Relaxed structures: P63mc Ru7B3(10-10) on P42/mnm MgF2(100)

2 cells of Ru7B3(10-10) on 5 of MgF2(100), with [0001] along [010]; the film is strained by +1.5% and −2.4% in the plane and +0.5% along its normal. The learned potential PET-MAD placed the film on the substrate, for up to three pairs of terminations. DFT then relaxed up to 6 Å on each side of the interface, with the rest of the substrate held and the rest of the film rigid, and the same atoms of each slab alone.

The interface (24 B, 80 F, 40 Mg and 56 Ru atoms), relaxed in r2SCAN+rVV10:
200
Lattice="0 4.5863 0 -15.1333 0 0 0 0 44.8" pbc="T T F"
F -12.108 1.638 6.894
F -9.081 1.638 6.894
F -6.054 1.638 6.894
F -3.028 1.638 6.894
F -0.001 1.638 6.894
Mg -13.621 2.237 7.877
Mg -10.594 2.237 7.877
Mg -7.567 2.237 7.877
Mg -4.541 2.237 7.877
Mg -1.514 2.237 7.877
F -12.107 3.308 8.723
F -9.08 3.308 8.723
F -6.054 3.308 8.723
F -3.027 3.308 8.723
F 0 3.308 8.723
F -13.621 0.953 9.336
F -10.594 0.953 9.336
F -7.567 0.953 9.336
F -4.541 0.953 9.336
F -1.514 0.953 9.336
Mg -12.107 0.003 10.214
Mg -9.081 0.003 10.214
Mg -6.054 0.003 10.214
Mg -3.027 0.003 10.214
Mg -0.001 0.003 10.214
F -13.62 3.659 11.103
F -10.594 3.659 11.103
F -7.567 3.659 11.103
F -4.54 3.659 11.103
F -1.514 3.659 11.103
F -12.107 1.375 11.624
F -9.08 1.375 11.624
F -6.053 1.375 11.624
F -3.027 1.375 11.624
F 0 1.375 11.624
Mg -13.62 2.293 12.524
Mg -10.593 2.293 12.524
Mg -7.567 2.293 12.524
Mg -4.54 2.293 12.524
Mg -1.513 2.293 12.524
F -12.107 3.198 13.429
F -9.08 3.198 13.429
F -6.053 3.198 13.429
F -3.027 3.198 13.429
F 0 3.198 13.429
F -13.62 0.905 13.912
F -10.593 0.905 13.912
F -7.567 0.905 13.912
F -4.54 0.905 13.912
F -1.513 0.905 13.912
Mg -12.107 0 14.817
Mg -9.08 0 14.817
Mg -6.053 0 14.817
Mg -3.027 0 14.817
Mg 0 0 14.817
F -13.62 3.682 15.722
F -10.593 3.682 15.722
F -7.567 3.682 15.722
F -4.54 3.682 15.722
F -1.513 3.682 15.722
F -12.107 1.388 16.206
F -9.08 1.388 16.206
F -6.053 1.388 16.206
F -3.027 1.388 16.206
F 0 1.388 16.206
Mg -13.62 2.293 17.11
Mg -10.593 2.293 17.11
Mg -7.567 2.293 17.11
Mg -4.54 2.293 17.11
Mg -1.513 2.293 17.11
F -12.107 3.198 18.015
F -9.08 3.198 18.015
F -6.053 3.198 18.015
F -3.027 3.198 18.015
F 0 3.198 18.015
F -13.62 0.905 18.499
F -10.593 0.905 18.499
F -7.567 0.905 18.499
F -4.54 0.905 18.499
F -1.513 0.905 18.499
Mg -12.107 0 19.404
Mg -9.08 0 19.404
Mg -6.053 0 19.404
Mg -3.027 0 19.404
Mg 0 0 19.404
F -13.619 3.642 20.265
F -10.591 3.645 20.278
F -7.568 3.645 20.279
F -4.541 3.642 20.266
F -1.513 3.641 20.257
F -12.107 1.338 20.869
F -9.08 1.341 20.872
F -6.053 1.338 20.869
F -3.025 1.339 20.863
F -0.001 1.339 20.863
Mg -13.623 2.316 21.719
Mg -10.593 2.312 21.734
Mg -7.566 2.312 21.735
Mg -4.536 2.314 21.721
Mg -1.513 2.321 21.709
F -12.114 3.311 22.509
F -9.08 3.303 22.541
F -6.045 3.309 22.513
F -3.021 3.326 22.487
F -0.005 3.327 22.486
F -1.512 1.038 23.247
F -13.629 1.047 23.262
F -10.6 1.032 23.272
F -7.558 1.03 23.273
F -4.531 1.044 23.264
Mg -12.131 4.559 24.019
Mg -6.028 4.556 24.024
Mg -3.005 4.576 24.014
Mg -0.018 4.577 24.014
Mg -9.08 4.561 24.061
F -13.672 3.539 24.684
F -10.625 3.542 24.722
F -7.539 3.537 24.724
F -4.483 3.538 24.687
F -1.51 3.485 24.672
Ru -1.499 2.208 26.507
Ru -9.063 2.181 26.675
B -14.906 1.001 26.831
B -3.224 1 26.832
B -10.788 0.995 26.932
B -7.339 0.994 26.933
Ru -14.224 3.493 26.851
Ru -11.396 3.502 26.939
Ru -6.731 3.502 26.942
Ru -3.907 3.491 26.852
Ru -12.846 1.095 27.56
Ru -5.284 1.095 27.562
Ru -1.498 4.433 27.802
Ru -9.064 4.415 27.903
B -12.847 3.151 28.33
B -5.282 3.151 28.333
Ru -2.879 1.99 28.749
Ru -0.118 1.991 28.748
Ru -10.452 1.977 28.862
Ru -7.677 1.976 28.866
Ru -14.338 4.279 29.407
Ru -3.791 4.279 29.408
Ru -11.403 4.28 29.459
Ru -6.727 4.28 29.46
B -1.498 0.595 29.784
B -9.065 0.635 29.866
Ru -12.877 1.968 30.154
Ru -5.251 1.968 30.155
Ru -9.065 3.382 30.849
Ru -1.498 3.377 30.829
B -14.484 3.05 31.119
B -11.23 3.013 31.132
B -6.899 3.012 31.132
B -3.644 3.049 31.122
Ru -2.85 1.111 31.539
Ru -0.145 1.113 31.537
Ru -10.418 1.112 31.57
Ru -7.712 1.114 31.569
Ru -12.85 4.233 31.793
Ru -5.283 4.233 31.793
Ru -12.843 1.941 32.914
Ru -5.277 1.941 32.914
Ru -7.67 3.419 33.148
Ru -0.103 3.419 33.148
Ru -10.458 3.404 33.153
Ru -2.891 3.404 33.153
B -11.21 0.747 33.572
B -3.643 0.747 33.572
B -14.478 0.751 33.57
B -6.912 0.751 33.57
Ru -9.062 1.125 33.865
Ru -1.496 1.125 33.865
Ru -12.845 4.247 34.519
Ru -5.278 4.247 34.519
B -9.058 2.972 34.831
B -1.491 2.972 34.831
Ru -14.293 1.995 35.263
Ru -11.4 1.993 35.263
Ru -6.726 1.995 35.263
Ru -3.833 1.993 35.263
Ru -10.46 4.275 35.82
Ru -7.666 4.279 35.823
Ru -2.893 4.275 35.82
Ru -0.099 4.279 35.823
B -12.848 0.822 36.368
B -5.281 0.822 36.368
Ru -9.062 2.059 36.797
Ru -1.495 2.059 36.797
Ru -12.845 3.375 37.115
Ru -5.279 3.375 37.115
B -14.874 3.233 37.742
B -10.813 3.23 37.737
B -7.307 3.233 37.742
B -3.247 3.23 37.737
Ru -14.303 1.161 37.778
Ru -11.389 1.157 37.776
Ru -6.736 1.161 37.778
Ru -3.822 1.157 37.776
Ru -9.061 4.408 38
Ru -1.495 4.408 38

The strained slab of P63mc Ru7B3(10-10) alone (24 B and 56 Ru atoms), relaxed in r2SCAN+rVV10:
80
Lattice="0 4.5863 0 -15.1333 0 0 0 0 25.6" pbc="T T F"
Ru -9.061 2.279 7.106
Ru -1.495 2.279 7.106
B -14.908 1.041 7.353
B -10.781 1.04 7.353
B -7.341 1.04 7.353
B -3.215 1.04 7.353
Ru -14.237 3.549 7.35
Ru -11.452 3.549 7.351
Ru -6.67 3.549 7.35
Ru -3.885 3.549 7.351
Ru -12.845 1.143 7.996
Ru -5.278 1.142 7.995
Ru -9.061 4.486 8.289
Ru -1.495 4.487 8.289
B -12.845 3.179 8.802
B -5.278 3.178 8.803
Ru -10.466 2.046 9.292
Ru -7.657 2.046 9.292
Ru -2.899 2.046 9.292
Ru -0.09 2.046 9.292
Ru -14.297 4.345 9.886
Ru -11.392 4.344 9.887
Ru -6.731 4.345 9.886
Ru -3.825 4.344 9.887
B -9.061 0.713 10.28
B -1.495 0.712 10.28
Ru -12.845 2.019 10.61
Ru -5.278 2.018 10.61
Ru -9.062 3.446 11.276
Ru -1.495 3.446 11.276
B -14.479 3.087 11.577
B -11.21 3.087 11.579
B -6.913 3.087 11.577
B -3.643 3.087 11.579
Ru -10.416 1.159 12.007
Ru -7.707 1.163 12.005
Ru -2.849 1.159 12.006
Ru -0.14 1.163 12.005
Ru -12.846 4.289 12.244
Ru -5.28 4.289 12.244
Ru -12.84 1.997 13.365
Ru -5.274 1.997 13.365
Ru -10.454 3.46 13.604
Ru -7.667 3.475 13.599
Ru -2.888 3.46 13.604
Ru -0.1 3.475 13.599
B -14.475 0.807 14.022
B -11.206 0.803 14.023
B -6.909 0.807 14.022
B -3.64 0.803 14.023
Ru -9.059 1.181 14.316
Ru -1.493 1.181 14.316
Ru -12.842 4.303 14.971
Ru -5.275 4.303 14.971
B -9.055 3.028 15.283
B -1.488 3.028 15.283
Ru -11.397 2.049 15.714
Ru -3.83 2.049 15.714
Ru -14.289 2.051 15.714
Ru -6.723 2.051 15.714
Ru -10.457 4.331 16.272
Ru -7.663 4.335 16.274
Ru -2.89 4.331 16.272
Ru -0.096 4.335 16.274
B -12.845 0.878 16.819
B -5.278 0.878 16.819
Ru -9.059 2.115 17.249
Ru -1.492 2.115 17.249
Ru -12.842 3.431 17.566
Ru -5.275 3.431 17.566
Ru -14.299 1.217 18.229
Ru -11.386 1.213 18.227
Ru -6.733 1.217 18.229
Ru -3.819 1.213 18.227
B -14.87 3.289 18.193
B -10.81 3.286 18.188
B -7.304 3.289 18.193
B -3.243 3.286 18.188
Ru -9.058 4.464 18.451
Ru -1.491 4.464 18.451

The interface (24 B, 80 F, 40 Mg and 56 Ru atoms), relaxed in r2SCAN+rVV10:
200
Lattice="0 4.5863 0 -15.1333 0 0 0 0 44.8" pbc="T T F"
F -12.108 1.638 6.555
F -9.081 1.638 6.555
F -6.054 1.638 6.555
F -3.028 1.638 6.555
F -0.001 1.638 6.555
Mg -13.621 2.237 7.537
Mg -10.594 2.237 7.537
Mg -7.567 2.237 7.537
Mg -4.541 2.237 7.537
Mg -1.514 2.237 7.537
F -12.107 3.308 8.384
F -9.08 3.308 8.384
F -6.054 3.308 8.384
F -3.027 3.308 8.384
F 0 3.308 8.384
F -13.621 0.953 8.997
F -10.594 0.953 8.997
F -7.567 0.953 8.997
F -4.541 0.953 8.997
F -1.514 0.953 8.997
Mg -12.107 0.003 9.875
Mg -9.081 0.003 9.875
Mg -6.054 0.003 9.875
Mg -3.027 0.003 9.875
Mg -0.001 0.003 9.875
F -13.62 3.659 10.764
F -10.594 3.659 10.764
F -7.567 3.659 10.764
F -4.54 3.659 10.764
F -1.514 3.659 10.764
F -12.107 1.375 11.284
F -9.08 1.375 11.284
F -6.053 1.375 11.284
F -3.027 1.375 11.284
F 0 1.375 11.284
Mg -13.62 2.293 12.185
Mg -10.593 2.293 12.185
Mg -7.567 2.293 12.185
Mg -4.54 2.293 12.185
Mg -1.513 2.293 12.185
F -12.107 3.198 13.09
F -9.08 3.198 13.09
F -6.053 3.198 13.09
F -3.027 3.198 13.09
F 0 3.198 13.09
F -13.62 0.905 13.573
F -10.593 0.905 13.573
F -7.567 0.905 13.573
F -4.54 0.905 13.573
F -1.513 0.905 13.573
Mg -12.107 0 14.478
Mg -9.08 0 14.478
Mg -6.053 0 14.478
Mg -3.027 0 14.478
Mg 0 0 14.478
F -13.62 3.682 15.383
F -10.593 3.682 15.383
F -7.567 3.682 15.383
F -4.54 3.682 15.383
F -1.513 3.682 15.383
F -12.107 1.388 15.866
F -9.08 1.388 15.866
F -6.053 1.388 15.866
F -3.027 1.388 15.866
F 0 1.388 15.866
Mg -13.62 2.293 16.771
Mg -10.593 2.293 16.771
Mg -7.567 2.293 16.771
Mg -4.54 2.293 16.771
Mg -1.513 2.293 16.771
F -12.107 3.198 17.676
F -9.08 3.198 17.676
F -6.053 3.198 17.676
F -3.027 3.198 17.676
F 0 3.198 17.676
F -13.62 0.905 18.16
F -10.593 0.905 18.16
F -7.567 0.905 18.16
F -4.54 0.905 18.16
F -1.513 0.905 18.16
Mg -12.107 0 19.064
Mg -9.08 0 19.064
Mg -6.053 0 19.064
Mg -3.027 0 19.064
Mg 0 0 19.064
F -13.621 3.639 19.949
F -10.601 3.645 19.932
F -7.566 3.642 19.891
F -4.531 3.645 19.934
F -1.511 3.64 19.951
F -15.132 1.323 20.54
F -12.101 1.341 20.53
F -9.089 1.345 20.513
F -6.041 1.344 20.513
F -3.029 1.341 20.531
Mg -7.565 2.33 21.324
Mg -13.61 2.284 21.4
Mg -10.591 2.329 21.395
Mg -4.539 2.327 21.396
Mg -1.52 2.284 21.402
F -9.048 3.349 22.109
F -6.083 3.348 22.109
F -15.129 3.252 22.206
F -12.116 3.292 22.218
F -3.013 3.293 22.218
F -10.594 1.018 22.906
F -4.536 1.014 22.907
F -7.564 1.113 22.866
F -13.618 0.986 22.957
F -1.508 0.984 22.957
Mg -9.033 0.022 23.622
Mg -6.098 0.017 23.623
Mg -15.127 4.492 23.689
Mg -12.056 4.545 23.763
Mg -3.069 4.544 23.766
F -10.451 3.434 24.252
F -4.677 3.433 24.25
F -13.6 3.5 24.433
F -1.517 3.496 24.423
F -7.568 3.736 24.457
Ru -12.817 2.454 26.217
Ru -9.902 2.49 26.153
Ru -5.154 2.487 26.155
Ru -2.259 2.455 26.217
B -13.455 0.601 26.602
B -1.609 0.605 26.604
B -9.185 0.66 26.565
B -5.88 0.66 26.567
Ru -11.338 0.292 26.943
Ru -3.727 0.291 26.942
Ru -7.533 1.702 27.448
Ru -15.098 1.647 27.468
B -11.325 2.823 27.602
B -3.74 2.825 27.61
Ru -13.666 3.93 28.227
Ru -1.397 3.931 28.225
Ru -8.966 3.952 28.178
Ru -6.097 3.951 28.178
Ru -9.873 1.675 28.731
Ru -5.192 1.675 28.732
Ru -12.739 1.654 28.764
Ru -2.323 1.654 28.765
B -15.098 0.551 29.237
B -7.531 0.568 29.201
Ru -11.306 3.982 29.529
Ru -3.757 3.982 29.53
Ru -15.099 2.54 30.136
Ru -7.532 2.56 30.105
B -12.934 2.899 30.474
B -9.685 2.887 30.471
B -5.377 2.888 30.471
B -2.126 2.898 30.474
Ru -13.736 0.226 30.929
Ru -8.897 0.238 30.908
Ru -6.169 0.234 30.909
Ru -1.328 0.229 30.928
Ru -11.312 1.692 31.15
Ru -3.752 1.691 31.15
Ru -11.313 3.994 32.256
Ru -3.747 3.994 32.256
Ru -13.706 2.517 32.49
Ru -8.928 2.532 32.495
Ru -6.14 2.517 32.49
Ru -1.361 2.532 32.495
B -12.947 0.596 32.921
B -9.668 0.584 32.925
B -5.38 0.596 32.921
B -2.101 0.584 32.925
Ru -15.096 0.274 33.268
Ru -7.53 0.274 33.268
Ru -11.31 1.701 33.889
Ru -3.743 1.701 33.889
B -15.094 2.818 34.08
B -7.528 2.818 34.08
Ru -12.736 3.958 34.632
Ru -9.89 3.957 34.637
Ru -5.169 3.958 34.632
Ru -2.324 3.957 34.637
Ru -13.664 1.684 35.229
Ru -8.962 1.685 35.23
Ru -6.098 1.684 35.229
Ru -1.395 1.685 35.23
B -11.315 0.473 35.777
B -3.748 0.473 35.777
Ru -15.092 3.958 35.842
Ru -7.526 3.958 35.842
Ru -11.312 2.492 36.478
Ru -3.746 2.492 36.478
Ru -12.856 0.116 37.193
Ru -9.768 0.12 37.195
Ru -5.29 0.116 37.193
Ru -2.202 0.12 37.195
B -13.329 2.632 37.198
B -9.298 2.631 37.201
B -5.762 2.632 37.198
B -1.731 2.631 37.201
Ru -15.093 1.371 37.559
Ru -7.527 1.371 37.559
Ru -15.109 3.595 38.317
Ru -7.542 3.595 38.317

The strained slab of P63mc Ru7B3(10-10) alone (24 B and 56 Ru atoms), relaxed in r2SCAN+rVV10:
80
Lattice="0 4.5863 0 -15.1333 0 0 0 0 25.6" pbc="T T F"
Ru -9.902 2.45 6.759
Ru -12.71 2.451 6.76
Ru -5.144 2.451 6.76
Ru -2.335 2.45 6.759
B -13.44 0.524 7.017
B -9.171 0.523 7.015
B -5.873 0.524 7.017
B -1.605 0.523 7.015
Ru -11.306 0.218 7.328
Ru -3.739 0.218 7.328
Ru -15.089 1.596 7.912
Ru -7.523 1.596 7.912
B -11.306 2.798 8.179
B -3.739 2.798 8.179
Ru -13.656 3.912 8.699
Ru -8.957 3.913 8.697
Ru -6.089 3.912 8.699
Ru -1.39 3.913 8.697
Ru -12.738 1.624 9.276
Ru -9.874 1.624 9.276
Ru -5.171 1.624 9.276
Ru -2.307 1.624 9.276
B -15.09 0.549 9.703
B -7.523 0.549 9.704
Ru -11.306 3.96 10.032
Ru -3.739 3.96 10.032
Ru -15.09 2.521 10.634
Ru -7.524 2.521 10.634
B -12.942 2.867 10.966
B -9.669 2.867 10.967
B -5.375 2.867 10.966
B -2.103 2.867 10.967
Ru -13.73 0.208 11.418
Ru -8.885 0.212 11.418
Ru -6.163 0.208 11.418
Ru -1.318 0.212 11.418
Ru -11.306 1.666 11.645
Ru -3.74 1.666 11.645
Ru -11.305 3.97 12.758
Ru -3.738 3.97 12.758
Ru -13.698 2.493 12.992
Ru -8.919 2.508 12.997
Ru -6.131 2.493 12.992
Ru -1.352 2.508 12.997
B -12.938 0.572 13.423
B -9.66 0.56 13.428
B -5.372 0.572 13.423
B -2.093 0.56 13.428
Ru -15.088 0.25 13.77
Ru -7.521 0.25 13.77
Ru -11.301 1.677 14.391
Ru -3.735 1.677 14.391
B -15.086 2.794 14.582
B -7.519 2.794 14.582
Ru -12.727 3.934 15.134
Ru -9.882 3.933 15.139
Ru -5.161 3.934 15.134
Ru -2.316 3.933 15.139
Ru -13.656 1.66 15.731
Ru -8.953 1.661 15.732
Ru -6.089 1.66 15.731
Ru -1.387 1.661 15.732
B -11.306 0.449 16.279
B -3.74 0.449 16.279
Ru -15.084 3.934 16.344
Ru -7.517 3.934 16.344
Ru -11.304 2.468 16.98
Ru -3.737 2.468 16.98
Ru -12.848 0.092 17.695
Ru -9.76 0.096 17.697
Ru -5.281 0.092 17.695
Ru -2.193 0.096 17.697
B -13.32 2.608 17.7
B -9.29 2.607 17.703
B -5.754 2.608 17.7
B -1.723 2.607 17.703
Ru -15.085 1.347 18.061
Ru -7.518 1.347 18.061
Ru -15.101 3.571 18.819
Ru -7.534 3.571 18.819

The interface (24 B, 80 F, 40 Mg and 56 Ru atoms), relaxed in r2SCAN+rVV10:
200
Lattice="0 4.5863 0 -15.1333 0 0 0 0 44.8" pbc="T T F"
F -12.108 1.638 6.673
F -9.081 1.638 6.673
F -6.054 1.638 6.673
F -3.028 1.638 6.673
F -0.001 1.638 6.673
Mg -13.621 2.237 7.655
Mg -10.594 2.237 7.655
Mg -7.567 2.237 7.655
Mg -4.541 2.237 7.655
Mg -1.514 2.237 7.655
F -12.107 3.308 8.501
F -9.08 3.308 8.501
F -6.054 3.308 8.501
F -3.027 3.308 8.501
F 0 3.308 8.501
F -13.621 0.953 9.114
F -10.594 0.953 9.114
F -7.567 0.953 9.114
F -4.541 0.953 9.114
F -1.514 0.953 9.114
Mg -12.107 0.003 9.992
Mg -9.081 0.003 9.992
Mg -6.054 0.003 9.992
Mg -3.027 0.003 9.992
Mg -0.001 0.003 9.992
F -13.62 3.659 10.881
F -10.594 3.659 10.881
F -7.567 3.659 10.881
F -4.54 3.659 10.881
F -1.514 3.659 10.881
F -12.107 1.375 11.402
F -9.08 1.375 11.402
F -6.053 1.375 11.402
F -3.027 1.375 11.402
F 0 1.375 11.402
Mg -13.62 2.293 12.302
Mg -10.593 2.293 12.302
Mg -7.567 2.293 12.302
Mg -4.54 2.293 12.302
Mg -1.513 2.293 12.302
F -12.107 3.198 13.207
F -9.08 3.198 13.207
F -6.053 3.198 13.207
F -3.027 3.198 13.207
F 0 3.198 13.207
F -13.62 0.905 13.691
F -10.593 0.905 13.691
F -7.567 0.905 13.691
F -4.54 0.905 13.691
F -1.513 0.905 13.691
Mg -12.107 0 14.595
Mg -9.08 0 14.595
Mg -6.053 0 14.595
Mg -3.027 0 14.595
Mg 0 0 14.595
F -13.62 3.682 15.5
F -10.593 3.682 15.5
F -7.567 3.682 15.5
F -4.54 3.682 15.5
F -1.513 3.682 15.5
F -12.107 1.388 15.984
F -9.08 1.388 15.984
F -6.053 1.388 15.984
F -3.027 1.388 15.984
F 0 1.388 15.984
Mg -13.62 2.293 16.889
Mg -10.593 2.293 16.889
Mg -7.567 2.293 16.889
Mg -4.54 2.293 16.889
Mg -1.513 2.293 16.889
F -12.107 3.198 17.793
F -9.08 3.198 17.793
F -6.053 3.198 17.793
F -3.027 3.198 17.793
F 0 3.198 17.793
F -13.62 0.905 18.277
F -10.593 0.905 18.277
F -7.567 0.905 18.277
F -4.54 0.905 18.277
F -1.513 0.905 18.277
Mg -12.107 0 19.182
Mg -9.08 0 19.182
Mg -6.053 0 19.182
Mg -3.027 0 19.182
Mg 0 0 19.182
F -10.594 3.638 20.021
F -13.628 3.65 20.065
F -7.559 3.65 20.065
F -4.532 3.645 20.051
F -1.522 3.645 20.05
F -12.13 1.343 20.63
F -9.057 1.343 20.63
F -3.027 1.335 20.642
F -6.055 1.352 20.641
F 0.001 1.352 20.641
Mg -10.594 2.286 21.447
Mg -13.633 2.337 21.539
Mg -7.554 2.337 21.538
Mg -4.537 2.301 21.493
Mg -1.517 2.301 21.493
F -12.054 3.311 22.258
F -9.134 3.311 22.258
F -5.984 3.32 22.315
F -3.027 3.277 22.332
F -0.07 3.32 22.315
F -13.619 1.005 23.023
F -7.569 1.005 23.023
F -4.535 1.049 23.05
F -1.52 1.049 23.049
F -10.594 1.058 23.007
Mg -12.091 4.541 23.773
Mg -9.097 4.541 23.772
Mg -3.028 4.562 23.783
Mg -6.034 4.568 23.874
Mg -0.02 4.567 23.874
F -13.608 3.401 24.249
F -7.58 3.401 24.249
F -10.594 3.816 24.719
F -4.469 3.754 24.74
F -1.586 3.755 24.741
Ru -14.099 2.41 26.095
Ru -7.091 2.41 26.095
Ru -14.38 0.189 27
Ru -6.809 0.19 27
B -12.496 1.35 27.095
B -8.692 1.351 27.096
Ru -4.565 3.521 27.183
Ru -1.49 3.523 27.183
B -5.114 1.507 27.258
B -0.94 1.509 27.259
Ru -12.098 3.541 27.281
Ru -9.092 3.543 27.281
Ru -10.594 1.263 28.042
Ru -3.027 1.304 27.995
Ru -14.394 2.706 28.596
Ru -6.797 2.706 28.596
B -3.029 3.848 28.626
B -10.596 3.824 28.764
Ru -12.964 0.474 29.227
Ru -8.225 0.476 29.227
Ru -5.38 0.455 29.196
Ru -0.674 0.456 29.197
Ru -4.466 2.751 29.787
Ru -1.59 2.753 29.787
Ru -12.05 2.749 29.856
Ru -9.139 2.752 29.856
B -14.384 1.631 30.394
B -6.797 1.631 30.394
Ru -10.593 0.481 30.609
Ru -3.026 0.476 30.572
Ru -14.383 3.658 31.227
Ru -6.809 3.657 31.227
B -4.644 3.973 31.533
B -1.413 3.977 31.535
B -12.221 3.981 31.566
B -8.969 3.985 31.568
Ru -12.985 1.311 31.999
Ru -8.204 1.327 31.995
Ru -5.418 1.311 31.999
Ru -0.638 1.327 31.995
Ru -10.596 2.792 32.232
Ru -3.029 2.792 32.232
Ru -10.59 0.497 33.353
Ru -3.023 0.497 33.353
Ru -12.985 3.623 33.586
Ru -8.199 3.623 33.582
Ru -5.418 3.623 33.586
Ru -0.633 3.623 33.582
B -12.225 1.693 34.002
B -8.957 1.695 34.002
B -4.658 1.693 34.002
B -1.391 1.695 34.002
Ru -14.375 1.327 34.348
Ru -6.808 1.327 34.348
Ru -10.592 2.791 34.932
Ru -3.026 2.791 34.932
B -14.377 3.995 35.255
B -6.81 3.995 35.255
Ru -12.041 0.459 35.721
Ru -9.14 0.457 35.718
Ru -4.474 0.459 35.721
Ru -1.574 0.457 35.718
Ru -12.981 2.737 36.269
Ru -8.205 2.737 36.271
Ru -5.414 2.737 36.269
Ru -0.638 2.737 36.271
B -10.59 1.674 36.764
B -3.023 1.674 36.764
Ru -14.374 0.432 37.114
Ru -6.807 0.432 37.114
Ru -10.587 3.693 37.599
Ru -3.021 3.693 37.599
B -12.67 3.97 37.92
B -8.505 3.972 37.922
B -5.104 3.97 37.92
B -0.938 3.972 37.922
Ru -11.974 1.33 38.204
Ru -9.208 1.327 38.205
Ru -4.408 1.33 38.204
Ru -1.642 1.327 38.205

The strained slab of P63mc Ru7B3(10-10) alone (24 B and 56 Ru atoms), relaxed in r2SCAN+rVV10:
80
Lattice="0 4.5863 0 -15.1333 0 0 0 0 25.6" pbc="T T F"
Ru -14.414 2.473 6.724
Ru -6.846 2.472 6.725
Ru -14.366 0.228 7.613
Ru -6.8 0.227 7.609
B -12.572 1.44 7.8
B -8.632 1.422 7.779
B -5.004 1.438 7.799
B -1.064 1.424 7.78
Ru -12.167 3.534 7.857
Ru -9.022 3.536 7.853
Ru -4.599 3.533 7.856
Ru -1.454 3.538 7.854
Ru -10.594 1.263 8.634
Ru -3.027 1.263 8.634
Ru -14.378 2.727 9.223
Ru -6.812 2.729 9.225
B -10.599 3.819 9.275
B -3.032 3.82 9.275
Ru -12.956 0.474 9.84
Ru -8.229 0.479 9.827
Ru -5.39 0.474 9.836
Ru -0.663 0.479 9.832
Ru -12.034 2.756 10.444
Ru -9.158 2.761 10.441
Ru -4.468 2.756 10.443
Ru -1.592 2.761 10.442
B -14.376 1.629 11.005
B -6.809 1.628 11.005
Ru -10.591 0.481 11.197
Ru -3.025 0.481 11.197
Ru -14.381 3.656 11.835
Ru -6.815 3.657 11.835
B -12.214 3.984 12.164
B -8.977 3.986 12.168
B -4.647 3.983 12.165
B -1.41 3.986 12.167
Ru -12.986 1.311 12.612
Ru -8.205 1.328 12.608
Ru -5.419 1.311 12.612
Ru -0.639 1.328 12.608
Ru -10.597 2.792 12.845
Ru -3.03 2.792 12.845
Ru -10.591 0.498 13.966
Ru -3.024 0.498 13.966
Ru -12.986 3.624 14.198
Ru -8.2 3.623 14.195
Ru -5.419 3.624 14.198
Ru -0.634 3.623 14.195
B -12.226 1.694 14.615
B -8.958 1.696 14.615
B -4.66 1.694 14.615
B -1.391 1.696 14.615
Ru -14.376 1.327 14.96
Ru -6.809 1.327 14.96
Ru -10.593 2.792 15.545
Ru -3.027 2.792 15.545
B -14.378 3.995 15.867
B -6.811 3.995 15.867
Ru -12.042 0.459 16.334
Ru -9.141 0.458 16.331
Ru -4.475 0.459 16.334
Ru -1.575 0.458 16.331
Ru -12.982 2.738 16.881
Ru -8.206 2.738 16.884
Ru -5.415 2.738 16.881
Ru -0.639 2.738 16.884
B -10.591 1.674 17.377
B -3.024 1.674 17.377
Ru -14.375 0.432 17.727
Ru -6.808 0.432 17.727
Ru -10.588 3.693 18.211
Ru -3.022 3.693 18.211
B -12.671 3.971 18.533
B -8.506 3.973 18.535
B -5.105 3.971 18.533
B -0.939 3.973 18.535
Ru -11.975 1.331 18.817
Ru -9.209 1.327 18.818
Ru -4.409 1.331 18.817
Ru -1.643 1.327 18.818
